Relaxed structures from a DFT study of Mn substituting for Al at the coincidence interface of NiAl(110) with O-terminated α-quartz SiO2(0001)

They can include metastable forms and reference structures, such as a clean host or a free molecule. Learned potentials proposed many of the starting structures, and made any amorphous part.

A periodic cell (Al91MnNi92O96Si40, net moment 5 μB), relaxed in r2SCAN with the first 54 atoms held:
320
Lattice="8.5906 0 0 0 20.2483 0 -0.2055 -1.1179 22.9978" pbc="T T T"
Al 0.323 1.729 0.011
Al 5.979 9.548 0.025
Al 0.394 13.598 -0.001
Ni 4.376 11.595 0.145
Ni 4.623 15.631 0.084
Ni 7.573 15.771 0.084
Al 6.074 5.73 0.183
Ni 1.766 19.882 0.2
Ni 4.412 19.917 0.238
Ni 7.407 20.069 0.189
Ni 7.306 3.6 0.286
Ni 2.131 4.267 0.263
Ni 1.568 7.398 0.301
Ni 7.726 11.599 0.334
Ni 4.506 3.777 0.377
Ni 7.671 7.635 0.387
Ni 3.167 9.546 0.438
Ni 1.755 11.624 0.533
O 2.204 10.683 20.132
Si 1.721 12.199 20.113
Si 6.151 -0.818 20.418
Si 1.805 7.101 20.401
Si 5.924 9.851 20.381
Si 6.051 14.707 20.443
Si 1.688 17.089 20.406
Si 5.831 4.633 20.533
Si 1.35 2.234 20.606
O 5.475 0.411 21.19
O 1.165 8.38 21.202
O 6.087 8.532 21.294
O 2.344 15.921 21.348
O 1.01 3.581 21.419
O 5.422 11.062 21.354
O 6.557 13.489 21.383
O 5.229 15.69 21.448
O 6.41 18.176 21.432
O 2.326 6.003 21.451
Al 2.36 9.73 21.535
O 0.728 17.831 21.503
O 6.87 3.853 21.569
O 1.46 12.817 21.64
O 1.416 0.973 21.668
O 4.889 5.296 21.715
Al -0.101 4.444 22.546
Al 3.287 5 22.596
Al 5.874 12.322 22.563
Al 5.809 16.915 22.613
Al 5.644 0.659 22.918
Al 0.334 8.46 22.94
Al 3.006 16.685 22.894
Al 0.069 16.781 22.876
Al 2.833 0.674 22.972
Al 2.891 12.56 22.989
Ni 1.487 14.754 22.977
Ni 4.699 13.734 1.824
Ni 4.662 17.791 1.836
Ni 7.375 17.815 1.772
Ni 7.427 13.739 1.921
Al 3.175 15.747 1.941
Ni 1.738 17.77 1.903
Ni 7.423 1.651 2.006
Al 0.365 3.657 2.031
Al 0.329 15.738 1.969
Al 6.058 15.762 1.977
Al 0.271 19.823 2.046
Ni 1.723 1.56 2.061
Ni 4.567 1.609 2.072
Ni 4.498 5.676 2.065
Ni 7.557 5.654 2.066
Al 3.2 7.738 2.056
Al 6.01 7.652 2.085
Ni 7.482 9.665 2.055
Al 6.047 11.713 2.067
Ni 1.758 13.708 2.097
Al 3.126 19.814 2.122
Al 6.002 19.864 2.061
Al 3.118 3.595 2.248
Al 6.001 3.663 2.201
Ni 1.769 5.704 2.182
Ni 4.723 9.711 2.19
Al 3.269 11.691 2.25
Al 0.373 7.702 2.266
Ni 1.692 9.724 2.312
Al 0.284 11.721 2.318
Al 0.278 17.774 3.921
Al 3.184 17.775 3.942
Al 6.033 13.754 4.046
Ni 1.755 15.752 3.958
Ni 4.619 15.776 3.98
Ni 7.458 15.761 3.999
Al 6.037 17.794 3.963
Al 0.287 1.597 4.084
Al 3.145 1.585 4.133
Al 6.031 1.599 4.106
Ni 7.497 3.62 4.104
Al 0.319 5.648 4.142
Al 6.037 5.64 4.106
Ni 4.612 7.656 4.083
Ni 7.445 7.652 4.108
Al 0.297 13.756 4.111
Al 3.22 13.75 4.08
Ni 1.694 19.813 4.075
Ni 4.596 19.807 4.064
Ni 7.46 19.817 4.062
Ni 1.689 3.617 4.173
Ni 4.59 3.617 4.167
Al 3.167 5.649 4.164
Ni 1.799 7.686 4.169
Al 0.288 9.706 4.216
Al 3.215 9.701 4.198
Al 6.07 9.693 4.161
Ni 1.776 11.722 4.239
Ni 4.666 11.718 4.215
Ni 7.423 11.751 4.219
Ni 1.733 17.805 5.904
Al 0.357 15.757 6.041
Al 3.142 15.767 6.042
Al 6.033 15.767 6.041
Ni 4.56 17.805 6.001
Ni 7.497 17.769 5.969
Ni 4.596 1.623 6.147
Ni 7.485 1.59 6.148
Ni 7.494 5.654 6.142
Al 6.037 7.661 6.132
Al 0.3 19.819 6.104
Al 3.141 19.834 6.09
Al 6.03 19.82 6.075
Ni 1.697 1.598 6.175
Al 0.306 3.636 6.199
Al 3.126 3.625 6.168
Al 6.073 3.616 6.165
Ni 4.616 5.618 6.151
Ni 1.716 5.678 6.179
Al 0.312 7.691 6.159
Al 3.202 7.675 6.153
Ni 1.749 9.724 6.217
Ni 4.638 9.694 6.218
Ni 7.465 9.706 6.182
Al 0.3 11.733 6.242
Al 3.209 11.727 6.218
Al 6.053 11.749 6.243
Ni 1.77 13.727 6.151
Ni 4.615 13.755 6.153
Ni 7.465 13.759 6.174
Al 6.043 17.772 7.928
Ni 4.495 15.806 8.035
Ni 7.585 15.769 8.022
Al 0.347 17.785 7.954
Al 3.09 17.82 8
Al 3.147 1.59 8.137
Al 6.061 1.553 8.121
Ni 4.555 3.623 8.129
Al 6.088 5.646 8.106
Al 3.165 5.655 8.14
Ni 1.795 7.703 8.129
Ni 7.443 7.696 8.13
Ni 4.561 19.81 8.073
Ni 7.475 19.803 8.113
Ni 1.714 -0.401 8.223
Al 0.283 1.595 8.2
Ni 7.555 3.638 8.249
Al 0.287 5.711 8.226
Ni 4.61 7.672 8.152
Al 0.293 9.709 8.203
Al 3.194 9.695 8.191
Al 6.072 9.713 8.173
Al 0.368 13.741 8.158
Al 3.219 13.742 8.2
Al 5.965 13.839 8.237
Ni 1.721 3.655 8.28
Ni 1.801 11.74 8.264
Ni 4.633 11.716 8.266
Ni 7.403 11.782 8.347
Ni 1.778 15.723 8.282
Ni 4.636 17.771 9.756
Ni 7.434 17.834 9.787
Ni 7.494 13.808 9.947
Ni 6.082 15.823 9.858
Ni 4.633 1.644 9.965
Ni 1.752 1.658 10.047
Ni 1.781 5.671 10.023
Ni 4.67 5.722 9.961
Ni 4.676 9.662 10.025
Ni 1.631 17.786 9.962
Ni 7.401 1.678 10.107
Al 5.988 3.639 10.067
Ni 7.404 5.626 10.144
Ni 0.331 7.65 10.057
Ni 7.452 9.62 10.098
Ni 1.726 9.724 10.055
Ni 1.799 13.668 10.114
Ni 5.966 -0.477 10.157
Al 6.083 7.683 10.225
Al 0.122 -0.379 10.343
Al 0.308 11.764 10.328
Al 0.221 15.865 10.323
Mn 3.26 -0.465 10.432
Al 3.141 7.692 10.42
Al 3.257 11.632 10.351
Al 3.292 15.855 10.364
Al 3.252 3.691 10.476
Al 0.387 3.631 10.625
Al 6.041 11.75 10.568
O 4.565 12.363 11.625
O 3.151 14.556 11.645
O 7.631 11.298 11.696
Al 6.007 17.526 11.684
O 0.166 15.329 12.022
Al 5.541 0.921 12.062
Al 0.938 8.031 12.211
Al 1.344 18.366 12.199
O 0.276 -0.432 12.306
O 3.637 4.141 12.255
O 0.645 4.197 12.332
Al 5.262 5.39 12.285
O 7.069 5.599 12.305
O 2.764 7.956 12.296
Si 3.938 13.527 12.648
O 7.09 1.457 12.682
O 4.579 17.172 12.652
O 2.846 19.183 12.666
O 7.213 17.361 12.926
O 4.424 1.708 13.134
O 0.467 9.43 13.096
Si 8.343 5.196 13.194
O 4.976 6.835 13.17
Si 8.148 10.73 13.179
Si 8.2 16.166 13.251
Si 8.26 0.647 13.395
Si 4.003 3.171 13.51
Si 3.822 7.83 13.547
O 5.121 14.289 13.475
Si 3.998 18.396 13.474
O 0.622 6.616 13.7
O 2.95 12.731 13.697
O 0.979 17.208 13.689
O 0.402 11.964 13.82
O 5.219 19.469 13.764
O 0.792 1.67 13.94
O 5.294 4.168 13.943
O 4.423 9.268 13.987
O 6.81 10.402 14
O 7.56 15.159 14.357
O 7.787 4.604 14.613
O 7.643 -0.186 14.662
O 2.919 3.091 14.699
Si 1.76 12.18 14.683
O 2.98 7.197 14.776
Si 6.079 14.585 14.767
O 3.322 17.823 14.842
Si 5.712 9.649 14.89
Si 6.149 -0.604 15.11
Si 1.811 17.361 15.144
Si 1.728 2.094 15.178
Si 6.308 4.397 15.229
Si 1.45 6.946 15.167
O 2.039 10.768 15.451
O 6.225 13.177 15.538
O 6.294 8.301 15.585
O 1.658 15.901 15.727
O 2.235 0.708 15.832
O 1.51 13.286 15.834
O 5.443 15.683 15.78
O 0.935 8.316 15.851
O 6.137 18.255 15.895
O 5.461 0.558 15.983
O 5.823 5.699 16.033
O 5.288 10.704 16.026
O 6.223 3.084 16.13
O 1.399 5.656 16.118
O 1.156 18.498 16.064
O 0.971 2.978 16.307
Si 1.546 9.673 16.555
Si 6.053 7.16 16.702
Si 5.723 12.121 16.656
Si 1.561 14.629 16.709
Si 1.72 -0.436 16.849
Si 5.758 16.942 16.754
Si 5.677 1.812 16.965
Si 1.237 4.365 17.093
O 2.83 9.267 17.441
O 4.392 12.637 17.398
O 0.365 10.27 17.486
O 4.259 2.195 17.641
O 7.388 7.056 17.619
O 4.761 7.502 17.597
O 0.204 14.733 17.58
O 2.885 14.726 17.625
O 4.419 17.185 17.637
O 2.996 -0.833 17.737
O 0.48 0.113 17.702
O 6.928 11.941 17.697
O 7.069 16.695 17.67
O 2.58 4.217 18.019
O -0.112 4.633 17.955
O 6.767 1.423 18.067
Si 3.863 8.548 18.445
Si 3.846 13.727 18.445
Si 8.052 11.139 18.515
Si 8.152 15.874 18.535
Si 3.878 18.378 18.6
Si 3.604 3.17 18.746
Si 7.953 5.984 18.686
Si 8.049 0.753 18.762
O 0.813 16.741 19.086
O 4.816 9.605 19.202
O 0.369 12.28 19.24
O 5.115 14.412 19.156
O 5.211 19.067 19.156
O 0.65 6.568 19.43
O 0.184 1.957 19.544
O 4.847 3.886 19.506
O 3.049 7.69 19.556
O 7.331 10.21 19.626
O 2.928 13.102 19.59
O 6.743 5.651 19.699
O 7.594 -0.401 19.786
O 2.769 2.324 19.837
O 2.96 17.914 19.84
O 7.421 15.323 19.852

A periodic cell (Al91MnNi92O96Si40, net moment 4.8 μB), relaxed in r2SCAN with the first 54 atoms held:
320
Lattice="8.5906 0 0 0 20.2483 0 -0.2055 -1.1179 22.9978" pbc="T T T"
Al 0.323 1.729 0.011
Al 5.979 9.548 0.025
Al 0.394 13.598 -0.001
Ni 4.376 11.595 0.145
Ni 4.623 15.631 0.084
Ni 7.573 15.771 0.084
Al 6.074 5.73 0.183
Ni 1.766 19.882 0.2
Ni 4.412 19.917 0.238
Ni 7.407 20.069 0.189
Ni 7.306 3.6 0.286
Ni 2.131 4.267 0.263
Ni 1.568 7.398 0.301
Ni 7.726 11.599 0.334
Ni 4.506 3.777 0.377
Ni 7.671 7.635 0.387
Ni 3.167 9.546 0.438
Ni 1.755 11.624 0.533
O 2.204 10.683 20.132
Si 1.721 12.199 20.113
Si 6.151 -0.818 20.418
Si 1.805 7.101 20.401
Si 5.924 9.851 20.381
Si 6.051 14.707 20.443
Si 1.688 17.089 20.406
Si 5.831 4.633 20.533
Si 1.35 2.234 20.606
O 5.475 0.411 21.19
O 1.165 8.38 21.202
O 6.087 8.532 21.294
O 2.344 15.921 21.348
O 1.01 3.581 21.419
O 5.422 11.062 21.354
O 6.557 13.489 21.383
O 5.229 15.69 21.448
O 6.41 18.176 21.432
O 2.326 6.003 21.451
Al 2.36 9.73 21.535
O 0.728 17.831 21.503
O 6.87 3.853 21.569
O 1.46 12.817 21.64
O 1.416 0.973 21.668
O 4.889 5.296 21.715
Al -0.101 4.444 22.546
Al 3.287 5 22.596
Al 5.874 12.322 22.563
Al 5.809 16.915 22.613
Al 5.644 0.659 22.918
Al 0.334 8.46 22.94
Al 3.006 16.685 22.894
Al 0.069 16.781 22.876
Al 2.833 0.674 22.972
Al 2.891 12.56 22.989
Ni 1.487 14.754 22.977
Ni 4.698 13.733 1.823
Ni 4.66 17.791 1.836
Ni 7.373 17.813 1.772
Ni 7.424 13.738 1.917
Al 3.174 15.746 1.943
Ni 1.735 17.768 1.904
Ni 7.421 1.651 2.008
Al 0.362 3.657 2.032
Al 0.326 15.736 1.97
Al 6.056 15.761 1.978
Al 0.268 19.821 2.046
Ni 1.719 1.558 2.061
Ni 4.564 1.609 2.071
Ni 4.495 5.674 2.067
Ni 7.552 5.653 2.069
Al 3.197 7.736 2.057
Al 6.006 7.65 2.086
Ni 7.479 9.664 2.057
Al 6.045 11.711 2.067
Ni 1.755 13.707 2.097
Al 3.123 19.813 2.122
Al 6 19.864 2.061
Al 3.114 3.593 2.248
Al 5.999 3.662 2.203
Ni 1.765 5.703 2.183
Ni 4.721 9.71 2.189
Al 3.268 11.69 2.249
Al 0.37 7.699 2.267
Ni 1.689 9.722 2.311
Al 0.282 11.719 2.317
Al 0.267 17.772 3.921
Al 3.182 17.774 3.942
Al 6.029 13.751 4.046
Ni 1.748 15.752 3.957
Ni 4.619 15.777 3.985
Ni 7.453 15.755 4.002
Al 6.035 17.793 3.963
Al 0.282 1.595 4.088
Al 3.136 1.583 4.132
Al 6.025 1.598 4.106
Ni 7.493 3.621 4.108
Al 0.318 5.646 4.144
Al 6.025 5.638 4.111
Ni 7.439 7.646 4.108
Ni 4.603 7.655 4.085
Al 3.218 13.749 4.077
Al 0.293 13.753 4.11
Ni 1.687 19.811 4.076
Ni 4.593 19.807 4.064
Ni 7.455 19.816 4.063
Ni 1.683 3.615 4.173
Ni 4.581 3.615 4.167
Al 3.161 5.647 4.168
Ni 1.798 7.685 4.171
Al 0.284 9.702 4.215
Al 3.21 9.697 4.199
Al 6.066 9.689 4.16
Ni 1.773 11.719 4.236
Ni 4.662 11.714 4.215
Ni 7.42 11.746 4.217
Ni 1.719 17.8 5.893
Al 0.351 15.752 6.043
Al 3.135 15.762 6.036
Al 6.031 15.764 6.048
Ni 4.567 17.799 6
Ni 7.484 17.768 5.985
Ni 4.581 1.615 6.142
Ni 7.485 5.649 6.132
Al 6.025 7.654 6.13
Ni 1.767 13.72 6.145
Al 0.29 19.814 6.105
Al 3.133 19.829 6.087
Al 6.025 19.813 6.072
Ni 1.69 1.59 6.187
Ni 7.476 1.584 6.152
Al 0.299 3.629 6.206
Al 3.114 3.618 6.173
Al 6.061 3.61 6.165
Ni 4.592 5.613 6.169
Ni 1.719 5.671 6.188
Al 0.308 7.684 6.158
Al 3.192 7.669 6.166
Ni 1.742 9.72 6.218
Ni 4.631 9.69 6.213
Ni 7.46 9.696 6.178
Al 0.294 11.728 6.24
Al 3.205 11.721 6.216
Al 6.048 11.745 6.24
Ni 4.609 13.752 6.152
Ni 7.46 13.753 6.174
Ni 4.484 15.798 8.032
Ni 7.586 15.766 8.028
Al 0.35 17.779 7.956
Al 3.08 17.804 7.965
Al 6.027 17.764 7.964
Al 6.034 1.541 8.114
Ni 4.552 3.608 8.128
Al 6.086 5.634 8.102
Ni 1.775 7.697 8.144
Ni 7.434 7.689 8.12
Ni 4.555 19.788 8.054
Ni 7.454 19.794 8.12
Al 0.268 1.581 8.206
Al 3.143 1.599 8.15
Ni 7.528 3.617 8.249
Al 3.142 5.635 8.188
Al 0.269 5.693 8.21
Ni 4.607 7.661 8.159
Al 0.282 9.707 8.204
Al 3.19 9.685 8.191
Al 6.064 9.706 8.165
Al 0.365 13.735 8.154
Al 3.213 13.732 8.197
Al 5.958 13.839 8.238
Ni 1.71 19.834 8.207
Ni 1.705 3.629 8.305
Ni 1.798 11.731 8.262
Ni 4.628 11.711 8.264
Ni 7.394 11.785 8.344
Ni 1.777 15.716 8.287
Ni 4.552 17.76 9.767
Ni 7.468 17.818 9.79
Ni 7.493 13.82 9.944
Ni 6.071 15.841 9.852
Ni 1.739 1.532 10.048
Ni 4.628 1.547 9.987
Ni 1.681 5.701 10.047
Ni 4.707 5.729 9.965
Ni 4.677 9.662 10.023
Ni 1.67 17.823 9.96
Ni 7.353 1.637 10.095
Al 5.956 3.607 10.078
Ni 7.402 5.6 10.143
Ni 0.286 7.671 10.065
Ni 7.428 9.646 10.092
Ni 1.722 9.719 10.052
Ni 1.791 13.666 10.106
Al 6.104 7.682 10.238
Ni 5.934 19.724 10.191
Al 3.253 11.63 10.349
Al 0.305 11.769 10.323
Al 0.244 15.867 10.323
Al 3.292 -0.502 10.412
Al 0.076 -0.392 10.363
Mn 3.209 3.686 10.444
Al 3.147 7.687 10.405
Al 3.287 15.823 10.353
Al 0.38 3.573 10.605
Al 6.039 11.762 10.564
O 4.569 12.363 11.625
O 7.642 11.301 11.693
O 3.157 14.554 11.655
Al 6.012 17.528 11.666
O 0.201 15.355 12.03
Al 5.553 0.887 12.122
Al 0.95 8.016 12.21
Al 1.363 18.389 12.187
O 0.301 -0.413 12.329
O 0.663 4.178 12.304
O 3.689 4.276 12.342
Al 5.267 5.391 12.313
O 7.078 5.561 12.315
O 2.782 7.944 12.281
O 2.911 19.23 12.544
O 7.084 1.459 12.748
Si 3.949 13.527 12.652
O 4.618 17.201 12.695
O 7.236 17.391 12.901
O 4.391 1.764 13.069
O 0.487 9.428 13.084
Si 8.367 5.172 13.186
O 5.024 6.868 13.164
Si 8.165 10.727 13.172
Si 8.216 16.197 13.244
Si 8.281 0.66 13.42
Si 4.026 18.461 13.44
Si 4.027 3.221 13.529
Si 3.844 7.836 13.534
O 5.138 14.292 13.472
O 0.644 6.604 13.686
O 2.967 12.731 13.705
O 0.996 17.253 13.686
O 5.242 19.554 13.73
O 0.417 11.963 13.813
O 0.811 1.69 13.951
O 5.351 4.144 14.002
O 4.426 9.283 13.979
O 6.827 10.4 13.992
O 7.569 15.198 14.353
O 7.843 4.589 14.621
O 7.679 -0.191 14.687
O 2.948 3.095 14.724
Si 1.769 12.188 14.684
O 3.002 7.195 14.758
Si 6.091 14.609 14.763
O 3.301 17.96 14.805
Si 5.715 9.667 14.882
Si 6.166 -0.566 15.103
Si 1.83 17.397 15.138
Si 1.752 2.103 15.192
Si 1.473 6.944 15.154
Si 6.37 4.397 15.263
O 2.042 10.78 15.462
O 6.248 13.21 15.547
O 6.295 8.33 15.598
O 1.746 15.916 15.685
O 2.233 0.699 15.831
O 0.953 8.316 15.834
O 1.512 13.308 15.822
O 5.441 15.708 15.768
O 6.103 18.282 15.865
O 5.48 0.606 15.963
O 5.884 5.718 16.038
O 5.286 10.738 16
O 1.426 5.662 16.114
O 1.159 18.482 16.108
O 6.294 3.11 16.204
O 0.996 2.98 16.327
Si 1.55 9.672 16.552
Si 5.731 12.143 16.649
Si 6.069 7.182 16.709
Si 1.575 14.658 16.685
Si 5.746 16.97 16.74
Si 1.714 -0.429 16.865
Si 5.689 1.833 16.983
Si 1.248 4.379 17.095
O 2.834 9.266 17.439
O 4.398 12.659 17.388
O 0.364 10.261 17.485
O 0.199 14.796 17.523
O 4.256 2.217 17.627
O 7.395 7.095 17.642
O 4.763 7.498 17.594
O 2.874 14.736 17.637
O 4.398 17.212 17.611
O 0.466 0.127 17.699
O 6.93 11.94 17.691
O 7.052 16.738 17.669
O 2.988 -0.802 17.767
O -0.114 4.655 17.935
O 2.58 4.237 18.038
O 6.737 1.397 18.107
Si 3.865 8.545 18.443
Si 3.842 13.734 18.445
Si 8.054 11.138 18.511
Si 8.141 15.901 18.518
Si 3.873 18.39 18.602
Si 3.601 3.178 18.747
Si 7.951 5.996 18.686
Si 8.043 0.751 18.776
O 0.805 16.753 19.088
O 4.818 9.602 19.201
O 0.373 12.282 19.23
O 5.107 14.419 19.16
O 5.215 19.062 19.154
O 0.65 6.562 19.439
O 4.848 3.879 19.513
O 0.177 1.96 19.55
O 3.048 7.689 19.554
O 7.33 10.215 19.626
O 2.931 13.096 19.588
O 6.74 5.648 19.692
O 7.603 -0.41 19.799
O 2.765 2.319 19.828
O 7.415 15.315 19.825
O 2.964 17.908 19.84

A slab (Al91MnNi92O96Si40, net moment 6.5 μB), relaxed in r2SCAN with the first 54 atoms held:
320
Lattice="8.5906 0 0 0 20.2483 0 0 0 36.5" pbc="T T F"
Si 1.721 12.199 15.049
O 2.204 10.683 15.067
Si 1.805 7.101 15.336
Si 5.924 9.851 15.316
Si 1.688 17.089 15.341
Si 6.051 14.707 15.378
Si 6.151 19.43 15.353
Si 1.35 2.234 15.541
Si 5.831 4.633 15.468
O 5.475 0.411 16.125
O 1.165 8.38 16.137
O 6.087 8.532 16.229
O 5.422 11.062 16.289
O 6.557 13.489 16.318
O 2.344 15.921 16.283
O 1.01 3.581 16.354
O 2.326 6.003 16.386
O 5.229 15.69 16.383
O 0.728 17.831 16.438
O 6.41 18.176 16.367
O 6.87 3.853 16.504
Al 2.36 9.73 16.47
O 1.416 0.973 16.603
O 4.889 5.296 16.65
O 1.46 12.817 16.575
Al 8.49 4.444 17.481
Al 3.287 5 17.531
Al 5.874 12.322 17.498
Al 5.809 16.915 17.548
Al 3.006 16.685 17.829
Al 0.069 16.781 17.811
Al 0.117 0.612 17.944
Al 2.833 0.674 17.907
Al 5.644 0.659 17.853
Al 0.334 8.46 17.875
Al 0.188 12.48 17.932
Al 2.891 12.56 17.924
Ni 1.487 14.754 17.912
Al 5.774 8.43 17.958
Ni 4.417 14.513 18.017
Ni 7.367 14.653 18.017
Al 5.869 4.613 18.116
Ni 4.17 10.477 18.078
Ni 1.561 18.764 18.133
Ni 7.201 18.951 18.122
Ni 7.101 2.482 18.219
Ni 1.925 3.15 18.195
Ni 1.363 6.28 18.234
Ni 4.206 18.799 18.171
Ni 4.3 2.659 18.31
Ni 7.466 6.517 18.319
Ni 7.521 10.481 18.267
Ni 2.962 8.428 18.371
Ni 1.549 10.507 18.466
O 3.618 18.62 6.503
O 4.515 12.815 6.595
O 8.093 16.007 6.605
O 0.291 10.148 6.721
O 0.008 0.395 6.843
O 4.613 2.854 6.845
O 8.557 5.291 6.85
O 4.348 7.27 6.87
O 5.252 11.876 7.68
O 0.922 4.362 7.766
O 5.013 16.925 7.786
O 0.91 19.725 7.815
O 5.272 1.829 7.907
O 0.966 9.303 7.919
Si 7.526 16.324 8.05
Si 3.849 18.123 8.016
O 5.217 6.63 8.069
Si 4.05 12.869 8.143
Si 8.336 10.337 8.232
O 6.292 17.476 8.17
Si 8.287 0.369 8.429
Si 4.066 2.819 8.366
Si 8.296 5.2 8.44
Si 3.971 7.627 8.402
O 2.629 12.287 8.579
O 6.917 9.771 8.678
O 6.962 14.955 8.742
O 2.58 17.402 8.698
O 2.621 2.279 8.757
O 7.056 4.423 9.072
O 2.669 7.04 9.105
O 4.365 9.041 9.066
O 0.115 11.643 9.105
O 4.423 14.1 9.107
O 8.553 17.044 9.09
O 4.403 19.228 9.071
O 7.015 19.92 9.057
O 0.129 1.6 9.385
O 4.447 3.979 9.424
O 0.093 6.423 9.422
Si 5.735 9.573 9.749
Si 1.529 12.128 9.747
Si 5.807 14.618 9.795
Si 1.383 17.335 9.763
Si 5.695 19.638 9.929
Si 1.565 2.074 9.953
Si 5.846 4.386 10.13
Si 1.427 6.998 10.13
O 5.404 10.953 10.512
O 1.348 13.518 10.525
O 1.288 18.725 10.611
O 5.352 0.792 10.682
O 1.101 8.476 10.689
O 5.47 15.914 10.69
O 1.327 3.461 10.762
O 5.668 5.838 10.815
O 6.234 8.461 10.814
O 2.007 10.986 10.79
O 6.307 13.433 10.78
O 1.712 16.149 10.815
O 2.147 0.959 10.963
O 6 18.516 11.058
O 6.157 3.275 11.268
O 1.823 5.999 11.356
Si 1.654 9.666 11.636
Si 5.829 12.112 11.555
Si 1.589 14.736 11.551
Si 6.063 7.13 11.69
Si 5.788 17.075 11.746
Si 1.777 19.813 11.689
Si 5.725 1.824 11.849
Si 1.515 4.524 11.953
O 3.014 9.156 12.33
O 2.978 14.538 12.372
O 7.461 6.893 12.469
O 7.064 11.632 12.461
O 4.531 12.422 12.475
O 0.285 14.746 12.534
O 3.07 19.315 12.512
O 7.151 16.767 12.577
O 4.381 2.006 12.743
O 0.517 10.004 12.728
O 4.487 17.106 12.73
O 0.581 20.116 12.73
O 6.929 1.28 12.767
O 0.125 4.592 12.815
O 4.872 7.338 12.763
O 2.749 4.112 12.926
Si 3.886 13.626 13.338
Si 3.948 8.472 13.431
Si 8.174 15.881 13.443
Si 8.121 11.024 13.493
Si 3.876 18.369 13.533
Si 8.121 0.66 13.641
Si 8.047 5.869 13.561
Si 3.683 3.058 13.72
O 0.822 16.733 14.042
O 4.851 9.607 14.132
O 5.101 14.36 14.114
O 5.176 19.107 14.118
O 0.358 12.252 14.18
O 0.23 1.899 14.435
O 0.664 6.548 14.374
O 4.873 3.827 14.5
O 2.901 13.115 14.499
O 6.825 5.526 14.576
O 3.068 7.731 14.57
O 7.354 10.218 14.66
O 7.588 19.859 14.744
O 2.796 2.309 14.84
O 7.402 15.331 14.755
O 2.925 17.974 14.787
Ni 7.177 16.69 19.721
Ni 4.481 12.613 19.767
Ni 7.213 12.614 19.826
Ni 1.525 16.65 19.849
Ni 4.454 16.678 19.781
Ni 7.221 0.533 19.926
Al 0.12 14.62 19.903
Al 2.965 14.636 19.872
Al 5.851 14.644 19.9
Ni 1.516 0.437 19.988
Ni 4.36 0.492 19.992
Al 0.157 2.539 19.962
Ni 7.338 4.528 20.025
Ni 4.3 4.554 20.018
Al 5.812 6.528 20.039
Al 2.99 6.611 20.007
Ni 7.272 8.547 19.998
Al 5.836 10.587 19.979
Ni 1.553 12.592 20.018
Al 0.062 18.698 19.988
Al 5.801 18.741 19.992
Al 5.795 2.545 20.129
Ni 1.557 4.576 20.14
Ni 4.519 8.579 20.128
Al 2.92 18.688 20.059
Al 2.913 2.479 20.178
Al 0.155 6.569 20.218
Ni 1.478 8.592 20.245
Al 0.077 10.594 20.236
Al 3.061 10.556 20.167
Ni 1.546 14.633 21.887
Ni 7.241 14.642 21.921
Ni 4.417 14.655 21.895
Al 0.067 16.653 21.901
Al 2.978 16.654 21.906
Al 5.835 16.67 21.914
Al 0.072 0.472 22
Al 2.95 0.458 22.047
Al 5.823 0.473 22.02
Ni 7.279 2.497 22.031
Al 0.079 12.637 22.01
Al 3.02 12.632 21.991
Al 5.82 12.633 21.951
Ni 1.487 18.679 22.017
Ni 4.408 18.675 22
Ni 7.242 18.69 22.014
Ni 1.483 2.495 22.089
Ni 4.391 2.498 22.093
Al 0.101 4.526 22.115
Al 2.967 4.529 22.122
Al 5.828 4.52 22.072
Ni 4.41 6.539 22.053
Ni 7.229 6.523 22.097
Ni 1.588 6.556 22.136
Al 2.998 8.568 22.131
Al 5.865 8.559 22.106
Ni 1.571 10.607 22.133
Ni 4.457 10.594 22.107
Ni 7.202 10.62 22.104
Al 0.076 8.57 22.155
Al 0.104 14.64 23.947
Al 2.971 14.645 23.944
Ni 1.536 16.663 23.907
Ni 1.505 0.49 24.029
Ni 1.563 12.608 24.021
Ni 7.217 12.626 24.034
Al 5.819 14.655 23.959
Ni 4.406 16.685 23.982
Ni 7.233 16.668 24.005
Al 0.088 18.693 24.023
Al 2.953 18.697 24.007
Al 5.822 18.693 24.045
Ni 4.415 0.475 24.051
Ni 7.241 0.472 24.051
Al 0.08 2.513 24.104
Al 2.958 2.501 24.096
Al 5.839 2.49 24.106
Ni 1.53 4.541 24.139
Ni 4.421 4.5 24.136
Al 0.098 6.548 24.127
Al 2.999 6.543 24.142
Al 5.821 6.537 24.146
Ni 4.421 8.564 24.129
Al 0.094 10.6 24.094
Al 2.988 10.596 24.102
Al 5.838 10.602 24.123
Ni 4.421 12.618 24.082
Ni 7.243 4.529 24.158
Ni 1.536 8.575 24.16
Ni 7.263 8.568 24.154
Ni 4.358 14.68 25.95
Ni 7.28 14.668 25.945
Al 0.174 16.653 25.929
Al 0.113 0.476 26.03
Al 2.938 0.477 26.016
Al 0.093 12.626 25.986
Ni 1.546 14.616 25.97
Al 2.914 16.667 25.961
Ni 1.535 18.705 26.042
Ni 4.333 18.69 26.029
Ni 7.295 18.66 26.047
Al 5.829 0.416 26.127
Ni 1.53 2.504 26.102
Ni 4.404 2.477 26.135
Ni 7.252 2.491 26.133
Al 2.969 4.515 26.133
Ni 7.245 6.549 26.147
Ni 1.566 6.563 26.117
Al 2.99 8.587 26.132
Al 5.819 8.579 26.141
Ni 1.529 10.597 26.097
Ni 4.41 10.609 26.085
Ni 7.263 10.607 26.103
Al 2.998 12.618 26.101
Al 5.787 16.669 26.101
Al 0.111 4.545 26.159
Al 5.819 4.51 26.202
Ni 4.392 6.553 26.206
Al 0.104 8.55 26.187
Al 5.78 12.7 26.196
Ni 1.483 12.64 27.918
Ni 7.349 12.611 27.935
Ni 5.87 14.742 27.948
Ni 4.185 16.583 27.949
Ni 7.46 16.664 27.862
Ni 4.269 0.431 27.983
Ni 1.557 0.455 27.965
Ni 7.364 0.452 27.989
Ni 1.494 16.654 28.029
Ni 5.79 18.553 28.023
Ni 1.554 4.485 28.053
Ni 7.301 4.529 28.127
Ni 4.327 4.604 28.144
Ni 0.143 6.505 28.102
Ni 1.586 8.66 28.085
Ni 4.384 8.671 28.072
Ni 7.237 8.651 28.094
Al 0.069 14.588 28.052
Al 2.994 14.562 28.073
Al 0.101 18.738 28.103
Al 0.107 2.475 28.218
Al 2.973 2.494 28.228
Al 5.894 6.648 28.233
Al 0.115 10.659 28.214
Al 2.964 10.693 28.159
Al 5.845 10.652 28.153
Al 3.001 18.651 28.172
Mn 5.82 2.421 28.274
Al 2.858 6.598 28.27
Al 5.862 16.674 29.563
Al 5.821 20.168 29.647
Al 0.122 8.029 29.791
Al 5.828 4.451 29.933
Al 0.008 16.647 29.956
